Relaxed surfaces of SrPdAs (P63/mmc)

Miller indices refer to the conventional cell with roughly a = 4.3 Å, c = 8.8 Å. A slab's termination, or an adsorbate's site, needn't be the most stable one. Unless it was free, the lattice is the bulk crystal's, which may come from another functional.

A (10-12) slab (6 As, 6 Pd and 6 Sr atoms), relaxed in RPBE:
18
Lattice="4.3567 0 0 0 11.8562 0 0 0 22.1904" pbc="T T F"
Pd 2.178 0.868 7.764
As 0 6.888 7.813
Sr 2.178 9.413 8.299
Sr 0 3.555 8.364
As 0 0.189 8.606
Pd 2.178 6.063 8.574
Pd 0 10.462 10.543
As 2.178 4.517 10.591
Sr 2.178 1.125 11.095
Sr 0 7.053 11.095
Pd 0 3.645 11.647
As 2.178 9.59 11.6
As 0 2.062 13.584
Pd 2.178 8.044 13.616
Sr 0 10.551 13.826
Sr 2.178 4.694 13.892
Pd 2.178 1.383 14.426
As 0 7.219 14.377

A (10-12) slab with H added as an adsorbate (12 As, 1 H, 12 Pd and 12 Sr atoms), relaxed in RPBE with the first 20 atoms held:
37
Lattice="8.7135 0 0 0 11.8562 0 0 0 22.1904" pbc="T T F"
Pd 2.178 0.868 6.514
Pd 6.535 0.868 6.514
As 0 6.888 6.563
As 4.357 6.888 6.563
Sr 2.178 9.413 7.049
Sr 6.535 9.413 7.049
Sr 0 3.555 7.114
Sr 4.357 3.555 7.114
Pd 2.178 6.063 7.324
Pd 6.535 6.063 7.324
As 0 0.189 7.356
As 4.357 0.189 7.356
As 2.178 4.517 9.341
As 6.535 4.517 9.341
Pd 0 10.462 9.293
Pd 4.357 10.462 9.293
Sr 2.178 1.125 9.845
Sr 6.535 1.125 9.845
Sr 0 7.053 9.845
Sr 4.357 7.053 9.845
Pd 4.357 3.626 10.401
Pd 0 3.67 10.421
As 2.185 9.601 10.35
As 6.529 9.601 10.35
Pd 2.179 8.023 12.335
Pd 6.535 8.023 12.335
As 0 2.119 12.38
As 4.357 2.081 12.379
Sr 0 10.56 12.535
Sr 4.357 10.508 12.578
Sr 2.224 4.669 12.663
Sr 6.489 4.669 12.663
Pd 2.172 1.334 13.1
Pd 6.542 1.334 13.1
As 4.357 7.186 13.091
As 0 7.144 13.226
H 0 7.564 14.708

A (10-12) slab with H added as an adsorbate (12 As, 1 H, 12 Pd and 12 Sr atoms), relaxed in RPBE with the first 20 atoms held:
37
Lattice="8.7135 0 0 0 11.8562 0 0 0 22.1904" pbc="T T F"
Pd 2.178 0.868 6.514
Pd 6.535 0.868 6.514
As 0 6.888 6.563
As 4.357 6.888 6.563
Sr 2.178 9.413 7.049
Sr 6.535 9.413 7.049
Sr 0 3.555 7.114
Sr 4.357 3.555 7.114
Pd 2.178 6.063 7.324
Pd 6.535 6.063 7.324
As 0 0.189 7.356
As 4.357 0.189 7.356
As 2.178 4.517 9.341
As 6.535 4.517 9.341
Pd 0 10.462 9.293
Pd 4.357 10.462 9.293
Sr 2.178 1.125 9.845
Sr 6.535 1.125 9.845
Sr 0 7.053 9.845
Sr 4.357 7.053 9.845
As 2.178 9.574 10.346
Pd 0.021 3.66 10.396
Pd 4.335 3.663 10.394
As 6.534 9.644 10.408
As 0.079 2.109 12.35
As 4.283 2.117 12.347
Pd 2.178 7.988 12.339
Pd 6.534 8.071 12.387
Sr 6.537 4.715 12.648
Sr 2.178 4.667 12.668
Sr 4.275 10.549 12.692
Sr 0.076 10.552 12.691
Pd 6.536 1.498 13.02
As 4.361 7.203 13.076
As 8.708 7.204 13.076
Pd 2.188 1.117 13.242
H 2.16 11.411 13.961
